Relaxed crystal structures

Y4TiSb5 (P-3m1), relaxed in r2SCAN+rVV10:
{"group": "P-3m1", "cell": {"a": 4.281, "c": 17.808}, "sites": [["Y", "2c", 0, 0, 0.1936], ["Y", "2d", "1/3", "2/3", 0.3985], ["Ti", "1a", 0, 0, 0], ["Sb", "1b", 0, 0, 0.5], ["Sb", "2d", "1/3", "2/3", 0.7035], ["Sb", "2d", "1/3", "2/3", 0.9179]]}

Y4TiSb5 (P-3m1), relaxed in r2SCAN+rVV10:
{"group": "P-3m1", "cell": {"a": 4.302, "c": 17.587}, "sites": [["Y", "2c", 0, 0, 0.1929], ["Y", "2d", "1/3", "2/3", 0.6026], ["Ti", "1a", 0, 0, 0], ["Sb", "1b", 0, 0, 0.5], ["Sb", "2d", "1/3", "2/3", 0.2941], ["Sb", "2d", "1/3", "2/3", 0.9159]]}

Y4TiSb5 (Pmma), relaxed in r2SCAN+rVV10:
{"group": "Pmma", "cell": {"a": 6.166, "b": 6.165, "c": 31.482}, "sites": [["Y", "2e", 0.25, 0, 0.1558], ["Y", "2e", 0.25, 0, 0.3522], ["Y", "2e", 0.25, 0, 0.5494], ["Y", "2e", 0.25, 0, 0.747], ["Y", "2f", 0.25, 0.5, 0.253], ["Y", "2f", 0.25, 0.5, 0.4505], ["Y", "2f", 0.25, 0.5, 0.6473], ["Y", "2f", 0.25, 0.5, 0.8421], ["Ti", "4g", 0, 0.2701, 0], ["Sb", "2e", 0.25, 0, 0.0507], ["Sb", "2e", 0.25, 0, 0.2544], ["Sb", "2e", 0.25, 0, 0.4509], ["Sb", "2e", 0.25, 0, 0.6476], ["Sb", "2e", 0.25, 0, 0.8458], ["Sb", "2f", 0.25, 0.5, 0.1544], ["Sb", "2f", 0.25, 0.5, 0.3524], ["Sb", "2f", 0.25, 0.5, 0.5488], ["Sb", "2f", 0.25, 0.5, 0.7444], ["Sb", "2f", 0.25, 0.5, 0.9422]]}

Y4TiSb5 (I4/m), relaxed in r2SCAN+rVV10:
{"group": "I4/m", "cell": {"a": 9.585, "c": 6.114}, "sites": [["Ti", "2a", 0, 0, 0], ["Y", "8h", 0.1988, 0.4063, 0], ["Sb", "2b", 0, 0, 0.5], ["Sb", "8h", 0.286, 0.0972, 0]]}

Y4TiSb5 (P-3m1), relaxed in r2SCAN+rVV10:
{"group": "P-3m1", "cell": {"a": 4.308, "c": 121.836}, "sites": [["Ti", "1a", 0, 0, 0], ["Ti", "2c", 0, 0, 0.0238], ["Ti", "2c", 0, 0, 0.0481], ["Ti", "2c", 0, 0, 0.0716], ["Sb", "2d", "2/3", "1/3", 0.0119], ["Sb", "2d", "1/3", "2/3", 0.0359], ["Sb", "2d", "2/3", "1/3", 0.0597], ["Sb", "2d", "1/3", "2/3", 0.0836], ["Y", "2c", 0, 0, 0.0995], ["Sb", "2d", "2/3", "1/3", 0.1139], ["Y", "2d", "1/3", "2/3", 0.1289], ["Sb", "2c", 0, 0, 0.1436], ["Y", "2d", "2/3", "1/3", 0.1585], ["Sb", "2d", "1/3", "2/3", 0.1733], ["Y", "2c", 0, 0, 0.1881], ["Sb", "2d", "2/3", "1/3", 0.203], ["Y", "2d", "1/3", "2/3", 0.2178], ["Sb", "2c", 0, 0, 0.2327], ["Y", "2d", "2/3", "1/3", 0.2475], ["Sb", "2d", "1/3", "2/3", 0.2624], ["Y", "2c", 0, 0, 0.2772], ["Sb", "2d", "2/3", "1/3", 0.2921], ["Y", "2d", "1/3", "2/3", 0.3069], ["Sb", "2c", 0, 0, 0.3218], ["Y", "2d", "2/3", "1/3", 0.3366], ["Sb", "2d", "1/3", "2/3", 0.3515], ["Y", "2c", 0, 0, 0.3663], ["Sb", "2d", "2/3", "1/3", 0.3812], ["Y", "2d", "1/3", "2/3", 0.396], ["Sb", "2c", 0, 0, 0.4109], ["Y", "2d", "2/3", "1/3", 0.4257], ["Sb", "2d", "1/3", "2/3", 0.4406], ["Y", "2c", 0, 0, 0.4554], ["Sb", "2d", "2/3", "1/3", 0.4703], ["Y", "2d", "1/3", "2/3", 0.4851], ["Sb", "1b", 0, 0, 0.5]]}

Y4TiSb5 (Pmmn), relaxed in r2SCAN+rVV10:
{"group": "Pmmn", "origin": 2, "cell": {"a": 4.316, "b": 6.166, "c": 84.131}, "sites": [["Ti", "4e", 0.25, 0.0011, 0.0202], ["Ti", "4e", 0.75, -0.0053, 0.0609], ["Sb", "2a", 0.75, 0.75, 0.0077], ["Sb", "2b", 0.75, 0.25, 0.0328], ["Sb", "2b", 0.25, 0.75, 0.0481], ["Sb", "2a", 0.25, 0.25, 0.0719], ["Y", "2b", 0.75, 0.25, 0.0972], ["Sb", "2a", 0.75, 0.75, 0.0904], ["Y", "2b", 0.25, 0.75, 0.1196], ["Sb", "2a", 0.25, 0.25, 0.1219], ["Y", "2b", 0.75, 0.25, 0.1475], ["Sb", "2a", 0.75, 0.75, 0.1458], ["Y", "2b", 0.25, 0.75, 0.1727], ["Sb", "2a", 0.25, 0.25, 0.1732], ["Y", "2b", 0.75, 0.25, 0.1992], ["Sb", "2a", 0.75, 0.75, 0.1988], ["Y", "2b", 0.25, 0.75, 0.2251], ["Sb", "2a", 0.25, 0.25, 0.2253], ["Y", "2b", 0.75, 0.25, 0.2514], ["Sb", "2a", 0.75, 0.75, 0.2513], ["Y", "2b", 0.25, 0.75, 0.2775], ["Sb", "2a", 0.25, 0.25, 0.2775], ["Y", "2b", 0.75, 0.25, 0.3037], ["Sb", "2a", 0.75, 0.75, 0.3036], ["Y", "2b", 0.25, 0.75, 0.3298], ["Sb", "2a", 0.25, 0.25, 0.3299], ["Y", "2b", 0.75, 0.25, 0.356], ["Sb", "2a", 0.75, 0.75, 0.356], ["Y", "2b", 0.25, 0.75, 0.3822], ["Sb", "2a", 0.25, 0.25, 0.3822], ["Y", "2b", 0.75, 0.25, 0.4084], ["Sb", "2a", 0.75, 0.75, 0.4084], ["Y", "2b", 0.25, 0.75, 0.4346], ["Sb", "2a", 0.25, 0.25, 0.4346], ["Y", "2b", 0.75, 0.25, 0.4607], ["Sb", "2a", 0.75, 0.75, 0.4607], ["Y", "2b", 0.25, 0.75, 0.4869], ["Sb", "2a", 0.25, 0.25, 0.4869]]}

Y4TiSb5 (R-3m), relaxed in r2SCAN+rVV10:
{"group": "R-3m", "cell": {"a": 4.286, "c": 52.413}, "sites": [["Ti", "3a", 0, 0, 0], ["Y", "6c", 0, 0, 0.2013], ["Y", "6c", 0, 0, 0.3962], ["Sb", "3b", 0, 0, 0.5], ["Sb", "6c", 0, 0, 0.0974], ["Sb", "6c", 0, 0, 0.3054]]}

Y4TiSb5 (R-3m), relaxed in r2SCAN+rVV10:
{"group": "R-3m", "cell": {"a": 4.308, "c": 209.176}, "sites": [["Y", "6c", 0, 0, 0.0257], ["Y", "6c", 0, 0, 0.0718], ["Y", "6c", 0, 0, 0.1234], ["Y", "6c", 0, 0, 0.1753], ["Y", "6c", 0, 0, 0.2272], ["Y", "6c", 0, 0, 0.3419], ["Y", "6c", 0, 0, 0.4223], ["Y", "6c", 0, 0, 0.474], ["Ti", "6c", 0, 0, 0.042], ["Ti", "6c", 0, 0, 0.0555], ["Sb", "3a", 0, 0, 0], ["Sb", "3b", 0, 0, 0.5], ["Sb", "6c", 0, 0, 0.0975], ["Sb", "6c", 0, 0, 0.1494], ["Sb", "6c", 0, 0, 0.2013], ["Sb", "6c", 0, 0, 0.2531], ["Sb", "6c", 0, 0, 0.2846], ["Sb", "6c", 0, 0, 0.316], ["Sb", "6c", 0, 0, 0.3683], ["Sb", "6c", 0, 0, 0.3959], ["Sb", "6c", 0, 0, 0.4481]]}
